Relaxed structures from a DFT study of these cases:
- a Si dangling bond (backed by two Si and one O) near the interface of HfO2/SiO2 on Si(001)
- a Si dangling bond (backed by two Si and one O) with Sb in place of the Si near the interface of HfO2/SiO2 on Si(001)

They can include metastable forms and reference structures, such as a clean host or a free molecule. Learned potentials proposed many of the starting structures, and made any amorphous part.

A periodic cell (H3Hf33O130SbSi121, charge +2), relaxed in r2SCAN:
288
Lattice="10.8885 0 0 0 10.8885 0 1.0762 -0.3654 37.9438" pbc="T T T"
O 2.859 2.752 0.175
Si 4.043 3.871 0.242
O 8.33 8.13 0.226
Si 9.474 9.281 0.216
Si 2.02 7.053 0.322
Si 1.596 1.747 0.383
Si 4.122 9.403 0.373
Si 7.528 1.812 0.516
Si 7.213 6.977 0.457
Si 9.204 3.598 0.559
Si 0.261 8.159 1.524
Si 2.845 0.065 1.592
Si 5.693 2.794 1.634
Si 8.498 0.038 1.694
Si 3.042 5.478 1.706
Si 5.646 8.211 1.721
Si 0.106 2.781 1.84
Si 8.329 5.391 1.778
Si 4.287 1.392 2.942
Si 1.576 4.17 3.038
Si 9.801 6.807 2.962
Si 1.544 9.546 2.968
Si 7.05 9.586 3.012
Si 6.941 4.117 3.133
Si 4.354 6.822 3.099
Si 9.792 1.311 3.172
Si 5.647 0.043 4.367
Si 2.945 2.75 4.364
Si 8.361 2.723 4.437
Si 0.227 5.502 4.424
Si 2.925 8.207 4.377
Si 8.419 8.179 4.354
Si 0.27 -0.04 4.477
Si 5.656 5.48 4.517
Si 4.302 9.561 5.74
Si 1.618 1.384 5.766
Si 6.994 1.374 5.766
Si 4.267 4.095 5.782
Si 9.75 4.109 5.755
Si 7.069 6.848 5.78
Si 1.581 6.856 5.761
Si 9.75 9.51 5.774
Si 8.376 0.007 7.111
Si 0.229 2.744 7.126
Si 5.649 2.743 7.136
Si 2.924 5.483 7.13
Si 5.676 8.205 7.13
Si 2.966 0.032 7.153
Si 8.407 5.465 7.155
Si 0.218 8.172 7.157
Si 4.325 1.392 8.515
Si 9.729 1.378 8.46
Si 1.578 4.126 8.483
Si 7.017 4.096 8.482
Si 4.31 6.822 8.477
Si 9.754 6.824 8.525
Si 1.585 9.542 8.484
Si 7.039 9.556 8.495
Si 11.071 -0.001 9.826
Si 2.968 2.795 9.848
Si 5.706 0.036 9.874
Si 8.359 2.717 9.858
Si 5.669 5.46 9.859
Si 11.111 5.457 9.883
Si 2.964 8.193 9.857
Si 8.378 8.188 9.886
Si 1.573 1.391 11.079
Si 9.697 4.099 11.187
Si 1.597 6.833 11.209
Si 7.003 6.823 11.228
Si 4.367 9.542 11.194
Si 7.038 1.369 11.289
Si 4.347 4.113 11.265
Si 9.714 9.566 11.255
Si 2.979 0.095 12.425
Si 11.056 2.662 12.453
Si 2.991 5.524 12.595
Si 8.35 5.453 12.598
Si 5.692 8.192 12.649
Si 11.116 8.198 12.57
Si 8.34 -0.024 12.716
Si 5.699 2.741 12.681
Si 1.566 4.035 13.674
Si 1.679 9.606 13.747
Si 4.303 1.314 13.947
Si 9.789 1.339 13.947
Si 9.725 6.85 13.898
Si 4.257 6.928 14.049
Si 7.04 4.117 14.057
Si 7.007 9.496 14.169
Si 2.637 2.524 15.081
Si 0.562 0.179 15.189
Si 8.772 2.987 15.27
Si 5.85 5.764 15.341
Si 3.281 8.782 15.253
Si 5.109 10.414 15.274
Sb 11.273 5.47 15.434
Si 8.25 7.855 15.478
O 1.576 1.389 15.587
O 7.063 6.774 15.741
O 9.854 4.079 15.78
O 3.02 3.355 16.411
O 8.169 2.161 16.537
O 11.205 10.232 16.568
H 5.396 -0.042 16.669
O 5.094 5.428 16.731
O 2.483 8.645 16.697
O 8.929 8.082 16.949
Si 1.28 9.352 17.571
O 6.457 3.557 17.84
Si 7.826 2.707 18.037
Si 2.569 3.38 17.98
O 10.015 5.895 17.996
O 1.037 3.969 18.082
Si 5.301 4.649 18.139
Si 9.778 7.491 18.226
O 11.221 8.225 18.229
O 2.665 1.885 18.549
O 9.191 3.456 18.534
O 3.809 4.212 18.635
Si 10.468 4.474 18.691
O 1.961 10.261 18.704
O 7.371 1.508 18.984
O 5.948 5.566 19.294
Si 2.065 0.766 19.545
O 8.983 7.735 19.629
O 0.564 1.288 19.891
O 6.653 10.061 19.982
O 10.715 4.753 20.24
Si 7.513 0.536 20.263
O 9.121 0.278 20.386
Si 6.38 5.193 20.821
O 2.94 0.59 20.876
Si 10.371 1.041 21.049
O 7.821 4.528 21.074
Si 9.184 7.998 21.233
Hf 5.981 8.81 21.336
O 5.272 4.16 21.433
O 6.38 6.671 21.505
O 10.367 8.957 21.551
O 7.085 1.192 21.662
O 3.241 5.758 21.658
O 10.012 2.424 21.888
Hf 9.696 4.465 21.858
O 4.127 8.232 21.859
O 9.307 6.587 22.077
O 1.533 7.695 22.144
O 7.852 8.586 22.061
O 2.845 3.142 22.167
Si 3.877 4.369 22.195
O 11.008 0.279 22.33
Si 2.999 7.187 22.363
O 5.36 10.295 22.583
Hf 3.148 1.038 22.802
O 11.282 4.82 23.145
Hf 0.677 9.234 23.115
Hf 7.572 6.653 23.341
O 2.564 9.958 23.281
Hf 6.568 0.851 23.552
O 4.898 1.972 23.591
O 1.574 1.812 23.724
O 3.827 4.607 23.85
O 6.46 5.021 23.813
O 8.849 4.87 23.944
Hf 10.42 1.539 23.958
O 8.396 1.993 24.005
O 3.335 7.216 24.038
O 5.865 7.631 24.024
Hf 4.416 9.203 24.131
Hf 1.834 3.829 24.171
Hf 10.421 6.036 24.736
O 11.451 7.83 24.653
O 10.622 10.601 24.728
O 8.724 7.46 24.788
O 6.205 10.149 24.895
O 3.701 0.342 25.046
Hf 7.489 3.613 25.01
Hf 5.027 5.933 24.977
O 10.986 3.077 25.252
O 1.369 5.482 25.466
O 6.572 1.675 25.553
Hf 4.532 2.21 25.724
O 2.703 3.012 25.895
O 5.575 4.019 25.924
Hf 2.142 7.321 26.003
O 3.702 8.777 26.029
O 6.688 6.276 26.314
O 3.748 6.03 26.503
O 8.589 9.772 26.52
O 9.776 5.993 26.607
Hf 6.805 -0.247 26.76
O 1.439 0.78 26.845
Hf 8.285 7.592 26.782
Hf 10.507 10.424 26.781
O 7.982 3.76 26.903
O 1.264 9.122 26.861
Hf 3.004 10.48 26.897
O 9.909 1.457 27.025
Hf 0.922 2.719 27.148
O 4.673 0.892 27.349
O 6.488 8.809 27.554
Hf 6.494 4.919 27.884
O 9.96 7.944 28.016
O 1.924 6.901 28.064
O 7.252 1.13 28.193
O 10.374 3.913 28.202
O 2.226 3.79 28.316
Hf 8.86 2.496 28.368
O 4.889 3.663 28.442
Hf 3.362 5.474 28.48
O 8.008 6.172 28.545
Hf 9.94 5.856 28.74
O 5.208 6.386 28.843
O 2.756 9.716 28.854
O 10.605 10.335 28.868
Hf 0.821 8.515 28.963
Hf 5.582 1.878 29.191
O 0.911 1.867 29.348
O 7.281 3.47 29.398
Hf 5.757 8.323 29.381
O 5.389 10.472 29.646
O 3.717 1.502 29.902
O 11.051 6.942 30.113
Hf 2.345 2.967 30.19
O 9.258 1.88 30.271
O 2.892 5.117 30.375
O 7.372 8.206 30.366
Hf 3.586 10.356 30.504
Hf 10.884 0.491 30.573
O 9.521 4.662 30.742
O 4.391 8.464 30.886
O 0.92 9.365 30.875
O 5.844 2.49 31.233
Hf 7.914 3.241 31.377
O 1.932 0.86 31.607
O 1.047 3.691 31.649
Si 7.699 8.412 31.932
Si 10.568 4.505 31.951
O 3.494 3.384 32.065
O 7.065 4.924 32.076
Hf 11.15 7.865 32.107
O 9.159 7.855 32.213
O 9.872 0.09 32.274
O 2.382 7.214 32.255
O 7.444 9.959 32.309
Hf 2.502 5.187 32.436
Si 4.82 2.597 32.498
O 7.804 1.719 32.646
O 11.222 5.817 32.619
O 3.206 9.84 32.698
O 6.49 7.593 32.754
Si 8.399 0.25 32.908
O 4.247 1.127 32.909
O 4.714 5.944 32.943
Hf 4.049 7.956 32.933
Si 2.737 0.475 32.985
O 9.76 3.592 33.068
Si 6.363 5.941 33.078
O 5.433 3.318 33.835
O 11.206 8.712 33.917
O 1.919 0.778 34.316
O 2.417 5.193 34.415
O 8.258 0.063 34.541
O 7.176 5.839 34.502
Si 9.976 3.442 34.713
O 3.411 7.623 34.816
O 11.499 2.889 35.083
O 8.791 2.516 35.278
Si 5.107 2.799 35.347
O 9.633 4.912 35.289
O 9.257 7.469 35.255
Si 10.759 8.133 35.334
Si 1.948 1.964 35.42
O 3.482 2.543 35.354
Si 8.481 6.06 35.444
Si 2.435 6.457 35.409
Si 7.806 1.246 35.532
O 6.193 1.579 35.533
O 11.825 6.991 35.76
O 5.434 3.813 36.601
O 10.799 9.233 36.583
O 1.854 1.28 36.904
O 2.876 5.884 36.888
O 8.144 0.777 37.047
O 7.864 6 36.962
H 5.845 9.609 37.109
H 10.798 3.684 37.2
O 4.114 7.898 37.877

A periodic cell (H3Hf33O130SbSi121), relaxed in r2SCAN:
288
Lattice="10.8885 0 0 0 10.8885 0 1.0762 -0.3654 37.9438" pbc="T T T"
O 2.863 2.737 0.126
O 8.327 8.12 0.179
Si 9.47 9.276 0.243
Si 4.043 3.862 0.268
Si 1.601 1.741 0.403
Si 2.014 7.056 0.358
Si 4.113 9.394 0.398
Si 7.522 1.806 0.549
Si 7.21 6.978 0.479
Si 9.193 3.587 0.585
Si 0.253 8.157 1.523
Si 2.838 0.059 1.595
Si 5.686 2.79 1.634
Si 8.497 0.029 1.696
Si 3.041 5.472 1.702
Si 5.644 8.205 1.725
Si 0.112 2.775 1.838
Si 8.32 5.393 1.778
Si 4.283 1.387 2.957
Si 9.796 6.804 2.978
Si 1.541 9.54 2.981
Si 7.046 9.583 3.028
Si 6.939 4.112 3.142
Si 1.574 4.168 3.053
Si 4.354 6.813 3.112
Si 9.795 1.304 3.178
Si 5.642 0.037 4.367
Si 2.941 2.748 4.359
Si 8.361 2.716 4.426
Si 0.228 5.502 4.421
Si 2.924 8.199 4.37
Si 8.416 8.177 4.351
Si 0.269 -0.042 4.477
Si 5.658 5.477 4.518
Si 4.298 9.553 5.747
Si 1.62 1.383 5.773
Si 6.992 1.373 5.768
Si 4.263 4.091 5.787
Si 9.748 4.104 5.757
Si 7.071 6.847 5.789
Si 1.58 6.856 5.768
Si 9.746 9.508 5.78
Si 2.965 0.029 7.146
Si 8.374 0.007 7.101
Si 0.228 2.742 7.115
Si 5.648 2.74 7.125
Si 2.922 5.482 7.121
Si 8.409 5.462 7.147
Si 5.675 8.202 7.123
Si 0.217 8.171 7.151
Si 4.327 1.389 8.515
Si 9.73 1.375 8.459
Si 1.577 4.125 8.482
Si 7.015 4.093 8.48
Si 4.307 6.82 8.479
Si 9.756 6.82 8.527
Si 1.583 9.54 8.487
Si 7.039 9.557 8.494
Si 11.072 -0.001 9.814
Si 8.358 2.716 9.838
Si 2.97 2.795 9.832
Si 5.669 5.459 9.844
Si 2.963 8.191 9.845
Si 5.707 0.035 9.863
Si 11.111 5.453 9.873
Si 8.38 8.191 9.872
Si 1.573 1.395 11.073
Si 9.693 4.094 11.182
Si 1.596 6.831 11.207
Si 7.002 6.825 11.219
Si 4.364 9.546 11.193
Si 7.041 1.37 11.283
Si 4.348 4.112 11.258
Si 9.716 9.567 11.252
Si 2.979 0.097 12.403
Si 11.052 2.661 12.429
Si 2.995 5.523 12.581
Si 8.346 5.455 12.568
Si 5.69 8.191 12.629
Si 11.12 8.202 12.554
Si 8.344 -0.018 12.702
Si 5.701 2.741 12.664
Si 1.576 4.017 13.659
Si 1.679 9.614 13.745
Si 4.304 1.313 13.935
Si 9.792 1.347 13.949
Si 9.715 6.855 13.881
Si 7.044 4.122 14.048
Si 4.265 6.922 14.047
Si 7.009 9.495 14.155
Si 2.644 2.511 15.059
Si 0.565 0.187 15.165
Si 8.774 3.002 15.241
Si 3.286 8.777 15.225
Si 5.104 10.402 15.248
Si 5.861 5.765 15.311
Sb 11.267 5.466 15.379
Si 8.243 7.858 15.451
O 1.586 1.387 15.604
O 9.849 4.082 15.815
O 7.062 6.777 15.761
O 3.031 3.346 16.402
O 8.163 2.18 16.526
H 5.378 -0.053 16.649
O 11.203 10.248 16.566
O 5.115 5.41 16.719
O 2.492 8.654 16.691
O 8.927 8.086 16.939
Si 1.282 9.36 17.54
O 6.452 3.54 17.901
Si 7.836 2.704 18.02
Si 2.575 3.382 17.956
O 10.013 5.905 18.022
O 1.043 3.964 18.09
Si 5.3 4.649 18.124
Si 9.782 7.505 18.202
O 11.223 8.241 18.229
O 2.674 1.896 18.561
O 9.191 3.455 18.552
O 3.807 4.219 18.632
Si 10.472 4.474 18.668
O 1.958 10.259 18.703
O 7.414 1.488 18.972
O 5.933 5.574 19.296
Si 2.063 0.765 19.526
O 8.993 7.754 19.627
O 11.451 1.288 19.893
O 6.658 10.063 19.99
O 10.719 4.737 20.233
Si 7.523 0.539 20.259
O 9.123 0.262 20.43
Si 6.372 5.191 20.81
O 2.929 0.592 20.874
Si 10.382 1.038 21.054
O 7.815 4.535 21.09
Si 9.186 7.997 21.224
Hf 5.984 8.801 21.323
O 5.269 4.158 21.439
O 6.368 6.665 21.511
O 10.356 8.959 21.586
O 7.076 1.202 21.654
O 3.239 5.762 21.666
Hf 9.702 4.465 21.837
O 10.018 2.419 21.902
O 4.13 8.236 21.881
O 9.31 6.584 22.075
O 7.847 8.573 22.058
O 2.837 3.147 22.172
Si 3.875 4.369 22.196
O 1.533 7.697 22.156
O 11.034 0.285 22.335
Si 2.998 7.189 22.372
O 5.374 10.285 22.581
Hf 3.139 1.038 22.789
O 11.279 4.817 23.15
Hf 0.679 9.238 23.126
Hf 7.572 6.641 23.332
O 2.571 9.96 23.289
Hf 6.567 0.852 23.54
O 4.893 1.964 23.585
O 1.579 1.815 23.737
O 6.458 5.014 23.82
O 3.828 4.605 23.853
Hf 10.424 1.543 23.957
O 8.397 1.989 24.009
O 8.848 4.871 23.953
O 3.334 7.213 24.047
O 5.868 7.623 24.034
Hf 4.424 9.2 24.129
Hf 1.833 3.83 24.175
Hf 10.419 6.037 24.735
O 11.45 7.833 24.663
O 10.621 10.605 24.733
O 8.718 7.457 24.787
O 6.21 10.15 24.894
Hf 7.491 3.612 25.013
Hf 5.029 5.93 24.983
O 3.706 0.339 25.057
O 10.988 3.075 25.259
O 6.57 1.675 25.549
O 1.368 5.484 25.469
Hf 4.531 2.204 25.721
O 2.705 3.014 25.901
O 5.576 4.016 25.93
Hf 2.145 7.32 26.01
O 3.705 8.776 26.032
O 6.688 6.277 26.322
O 3.749 6.027 26.507
O 8.591 9.774 26.522
O 9.777 5.998 26.609
Hf 6.807 -0.241 26.758
O 1.444 0.779 26.848
Hf 8.287 7.591 26.782
Hf 10.51 10.424 26.789
O 7.984 3.762 26.905
O 1.269 9.124 26.867
Hf 3.008 10.478 26.904
O 9.913 1.456 27.034
Hf 0.927 2.718 27.158
O 4.679 0.894 27.352
O 6.483 8.82 27.556
Hf 6.498 4.92 27.891
O 9.962 7.949 28.018
O 1.934 6.907 28.07
O 7.255 1.137 28.192
O 10.378 3.917 28.201
O 2.229 3.795 28.319
Hf 8.865 2.499 28.376
O 4.893 3.672 28.453
Hf 3.368 5.475 28.492
O 8.011 6.177 28.547
Hf 9.943 5.859 28.749
O 5.213 6.393 28.847
O 2.761 9.724 28.865
O 10.608 10.337 28.872
Hf 0.823 8.516 28.974
Hf 5.586 1.883 29.203
O 0.914 1.871 29.345
O 7.288 3.475 29.402
Hf 5.755 8.332 29.387
O 5.397 10.489 29.658
O 3.716 1.511 29.895
O 11.058 6.941 30.11
Hf 2.345 2.974 30.199
O 9.267 1.885 30.271
O 2.894 5.116 30.379
O 7.37 8.209 30.366
Hf 3.593 10.367 30.519
Hf 10.888 0.494 30.582
O 9.527 4.67 30.737
O 4.393 8.475 30.886
O 0.912 9.366 30.882
O 5.841 2.505 31.235
Hf 7.917 3.249 31.392
O 1.932 0.862 31.603
O 1.044 3.692 31.651
Si 7.701 8.409 31.935
Si 10.566 4.509 31.955
O 3.492 3.384 32.068
O 7.062 4.932 32.071
Hf 11.155 7.871 32.134
O 9.162 7.848 32.197
O 9.87 0.096 32.273
O 2.385 7.215 32.254
O 7.451 9.956 32.308
Si 4.821 2.601 32.509
Hf 2.504 5.188 32.458
O 7.798 1.711 32.625
O 11.225 5.819 32.619
O 3.197 9.84 32.695
O 6.491 7.594 32.753
Si 8.397 0.251 32.918
O 4.248 1.118 32.88
O 4.714 5.947 32.942
Si 2.734 0.478 32.99
Hf 4.045 7.956 32.954
O 9.748 3.597 33.059
Si 6.364 5.941 33.089
O 5.434 3.316 33.84
O 11.188 8.724 33.923
O 1.914 0.781 34.312
O 2.426 5.204 34.419
O 8.252 0.07 34.541
O 7.176 5.839 34.502
Si 9.971 3.443 34.72
O 3.403 7.624 34.811
O 11.497 2.887 35.06
O 8.775 2.516 35.25
O 9.248 7.472 35.233
O 3.477 2.544 35.321
O 9.629 4.918 35.274
Si 1.946 1.962 35.435
Si 5.104 2.801 35.369
Si 2.431 6.459 35.436
Si 10.745 8.144 35.354
O 6.188 1.572 35.519
Si 8.476 6.065 35.465
Si 7.801 1.246 35.553
O 11.812 6.986 35.727
O 5.435 3.813 36.606
O 10.8 9.233 36.59
O 1.857 1.276 36.901
O 2.863 5.894 36.899
O 7.858 6.001 36.966
O 8.153 0.786 37.052
H 5.84 9.601 37.131
H 10.758 3.646 37.201
O 4.109 7.892 37.864

A periodic cell (H3Hf33O130SbSi121), relaxed in HSE06:
288
Lattice="10.8885 0 0 0 10.8885 0 1.0762 -0.3654 37.9438" pbc="T T T"
O 2.867 2.725 0.159
O 8.331 8.113 0.214
Si 4.043 3.85 0.288
Si 9.473 9.267 0.263
Si 1.606 1.729 0.424
Si 2.017 7.056 0.371
Si 4.115 9.393 0.424
Si 7.211 6.976 0.499
Si 7.519 1.8 0.577
Si 9.186 3.575 0.619
Si 0.255 8.151 1.54
Si 2.839 0.055 1.62
Si 8.496 0.019 1.712
Si 5.684 2.783 1.658
Si 3.039 5.466 1.712
Si 5.644 8.198 1.744
Si 8.317 5.388 1.799
Si 0.113 2.764 1.854
Si 4.283 1.381 2.977
Si 9.797 6.798 2.991
Si 1.54 9.533 2.997
Si 7.046 9.576 3.043
Si 1.573 4.162 3.062
Si 4.353 6.804 3.123
Si 9.795 1.295 3.19
Si 6.936 4.107 3.158
Si 5.643 0.031 4.377
Si 2.94 2.745 4.368
Si 8.361 2.71 4.431
Si 0.228 5.495 4.429
Si 2.924 8.192 4.378
Si 8.417 8.17 4.36
Si 5.655 5.471 4.53
Si 0.269 10.839 4.489
Si 1.619 1.378 5.778
Si 6.993 1.367 5.773
Si 4.261 4.085 5.794
Si 9.748 4.098 5.76
Si 1.579 6.85 5.772
Si 7.071 6.842 5.794
Si 4.298 9.547 5.752
Si 9.745 9.501 5.787
Si 2.966 0.024 7.146
Si 8.374 0.002 7.101
Si 0.227 2.737 7.116
Si 5.647 2.734 7.126
Si 2.921 5.478 7.122
Si 8.409 5.456 7.147
Si 5.675 8.197 7.124
Si 0.218 8.164 7.152
Si 4.326 1.384 8.513
Si 9.729 1.371 8.456
Si 1.575 4.12 8.478
Si 7.015 4.088 8.477
Si 4.307 6.816 8.476
Si 9.756 6.814 8.525
Si 1.583 9.536 8.483
Si 7.039 9.553 8.491
Si 11.072 -0.006 9.805
Si 8.358 2.711 9.832
Si 2.969 2.792 9.824
Si 5.668 5.454 9.835
Si 2.964 8.188 9.839
Si 5.707 0.031 9.856
Si 11.111 5.448 9.867
Si 8.379 8.186 9.864
Si 1.572 1.39 11.06
Si 4.347 4.11 11.247
Si 9.693 4.091 11.171
Si 1.597 6.828 11.196
Si 7 6.821 11.205
Si 4.365 9.542 11.183
Si 9.716 9.563 11.239
Si 7.04 1.366 11.273
Si 2.98 0.095 12.386
Si 11.049 2.655 12.413
Si 11.12 8.199 12.537
Si 5.699 2.738 12.647
Si 2.998 5.523 12.566
Si 8.345 5.454 12.55
Si 5.691 8.185 12.615
Si 8.344 -0.024 12.685
Si 1.575 4.016 13.635
Si 1.68 9.611 13.723
Si 4.303 1.311 13.915
Si 9.789 1.341 13.931
Si 9.715 6.852 13.862
Si 7.042 4.121 14.023
Si 4.268 6.92 14.034
Si 7.011 9.487 14.134
Si 2.642 2.511 15.035
Si 0.568 0.186 15.138
Si 8.765 2.997 15.216
Si 3.29 8.778 15.2
Si 5.107 10.397 15.216
Sb 11.254 5.451 15.348
Si 5.867 5.763 15.295
Si 8.246 7.855 15.435
O 1.583 1.388 15.565
O 7.066 6.777 15.736
O 9.839 4.08 15.769
O 3.015 3.343 16.382
O 8.154 2.185 16.505
O 11.215 10.254 16.541
H 5.382 -0.065 16.618
O 5.135 5.401 16.704
O 2.504 8.667 16.668
O 8.928 8.083 16.923
Si 1.294 9.369 17.515
Si 2.568 3.388 17.936
O 6.451 3.53 17.899
Si 7.841 2.706 18.001
O 10.026 5.918 18.013
O 1.044 3.981 18.078
Si 5.304 4.642 18.11
Si 9.793 7.515 18.184
O 11.232 8.251 18.198
O 2.653 1.906 18.548
O 9.191 3.471 18.516
O 3.808 4.216 18.602
Si 10.473 4.484 18.654
O 1.962 10.267 18.682
O 7.44 1.49 18.96
O 5.929 5.561 19.289
Si 2.055 0.769 19.51
O 9.02 7.77 19.615
O 11.441 1.272 19.886
O 6.654 10.073 19.977
O 10.701 4.726 20.221
Si 7.521 0.544 20.25
O 9.116 0.262 20.442
Si 6.362 5.191 20.806
O 2.923 0.609 20.856
Si 10.379 1.036 21.053
O 7.801 4.54 21.099
Si 9.187 7.994 21.217
Hf 5.98 8.802 21.302
O 5.255 4.17 21.44
O 6.354 6.666 21.501
O 7.063 1.207 21.64
O 10.343 8.953 21.619
O 3.231 5.775 21.676
Hf 9.694 4.467 21.831
O 10.019 2.417 21.897
O 4.134 8.243 21.882
O 7.839 8.56 22.034
O 9.3 6.579 22.058
O 2.832 3.165 22.179
Si 3.868 4.385 22.202
O 1.541 7.718 22.158
O 11.033 0.287 22.334
Si 3.001 7.204 22.378
O 5.399 10.269 22.581
Hf 3.122 1.051 22.772
Hf 0.685 9.249 23.134
O 11.26 4.814 23.154
Hf 7.564 6.644 23.322
O 2.582 9.976 23.282
Hf 6.565 0.858 23.528
O 4.876 1.947 23.575
O 1.572 1.831 23.724
O 6.455 5.022 23.83
O 3.825 4.616 23.855
O 8.839 4.878 23.947
Hf 10.424 1.555 23.95
O 8.393 1.998 24.006
O 3.335 7.227 24.049
O 5.867 7.62 24.043
Hf 4.429 9.208 24.131
Hf 1.828 3.841 24.181
Hf 10.411 6.045 24.732
O 11.447 7.842 24.666
O 10.627 10.625 24.736
O 8.712 7.449 24.781
O 6.209 10.166 24.897
Hf 7.484 3.62 25.019
Hf 5.029 5.932 24.994
O 3.701 0.341 25.072
O 10.992 3.073 25.263
O 6.56 1.689 25.529
O 1.361 5.496 25.458
Hf 4.523 2.2 25.709
O 2.7 3.018 25.895
O 5.57 4.019 25.936
Hf 2.143 7.327 26.014
O 3.696 8.785 26.03
O 6.684 6.281 26.333
O 3.741 6.037 26.512
O 8.599 9.778 26.522
O 9.773 6.008 26.607
Hf 6.816 -0.233 26.757
Hf 8.29 7.591 26.783
Hf 10.517 10.439 26.793
O 1.447 0.783 26.862
O 7.972 3.765 26.914
O 1.27 9.132 26.876
Hf 3.01 10.481 26.916
O 9.92 1.466 27.05
Hf 0.926 2.721 27.165
O 4.68 0.911 27.351
O 6.496 8.835 27.566
Hf 6.5 4.93 27.902
O 9.965 7.943 28.021
O 1.93 6.91 28.07
O 7.25 1.151 28.184
O 10.375 3.925 28.205
O 2.231 3.796 28.324
Hf 8.862 2.509 28.384
O 4.899 3.693 28.476
Hf 3.368 5.479 28.497
O 8.015 6.185 28.549
Hf 9.947 5.869 28.748
O 5.207 6.41 28.85
O 2.764 9.725 28.878
O 10.612 10.337 28.872
Hf 0.823 8.521 28.978
Hf 5.585 1.891 29.206
O 0.914 1.878 29.364
O 7.289 3.477 29.414
Hf 5.762 8.347 29.396
O 5.394 10.497 29.652
O 3.721 1.518 29.904
O 11.055 6.947 30.113
Hf 2.348 2.982 30.208
O 9.258 1.878 30.27
O 2.886 5.115 30.38
O 7.371 8.229 30.382
Hf 3.599 10.377 30.528
Hf 10.884 0.494 30.585
O 9.538 4.652 30.766
O 4.41 8.496 30.902
O 0.899 9.367 30.885
O 5.849 2.498 31.249
Hf 7.922 3.249 31.403
O 1.936 0.855 31.61
O 1.061 3.694 31.671
Si 7.712 8.418 31.947
Si 10.581 4.502 31.979
O 3.509 3.398 32.065
O 7.071 4.929 32.099
Hf 11.16 7.871 32.142
O 9.171 7.857 32.199
O 9.877 0.105 32.281
O 2.4 7.221 32.262
O 7.465 9.961 32.332
Si 4.824 2.602 32.517
Hf 2.516 5.196 32.464
O 7.816 1.717 32.639
O 11.242 5.821 32.617
O 3.205 9.848 32.703
O 6.51 7.598 32.765
Si 8.411 0.258 32.934
O 4.241 1.125 32.882
Si 2.734 0.48 32.998
O 4.735 5.963 32.957
Hf 4.058 7.963 32.964
O 9.782 3.599 33.096
Si 6.382 5.949 33.106
O 5.427 3.306 33.856
O 11.185 8.715 33.936
O 1.918 0.786 34.32
O 2.441 5.222 34.424
O 7.191 5.849 34.519
O 8.267 0.076 34.556
Si 9.991 3.441 34.753
O 3.42 7.636 34.821
O 11.514 2.885 35.102
O 3.488 2.526 35.345
O 8.8 2.508 35.273
O 9.631 4.91 35.307
O 9.264 7.461 35.257
Si 5.112 2.788 35.384
Si 2.45 6.472 35.444
Si 10.756 8.14 35.37
O 6.206 1.571 35.526
Si 1.957 1.95 35.459
Si 8.485 6.062 35.488
Si 7.817 1.247 35.57
O 11.833 6.995 35.738
O 5.437 3.791 36.628
O 10.804 9.22 36.612
O 1.875 1.254 36.919
O 2.878 5.908 36.907
O 7.862 6.005 36.985
O 8.154 0.795 37.073
H 10.739 3.629 37.231
H 5.839 9.6 37.158
O 4.106 7.898 37.896
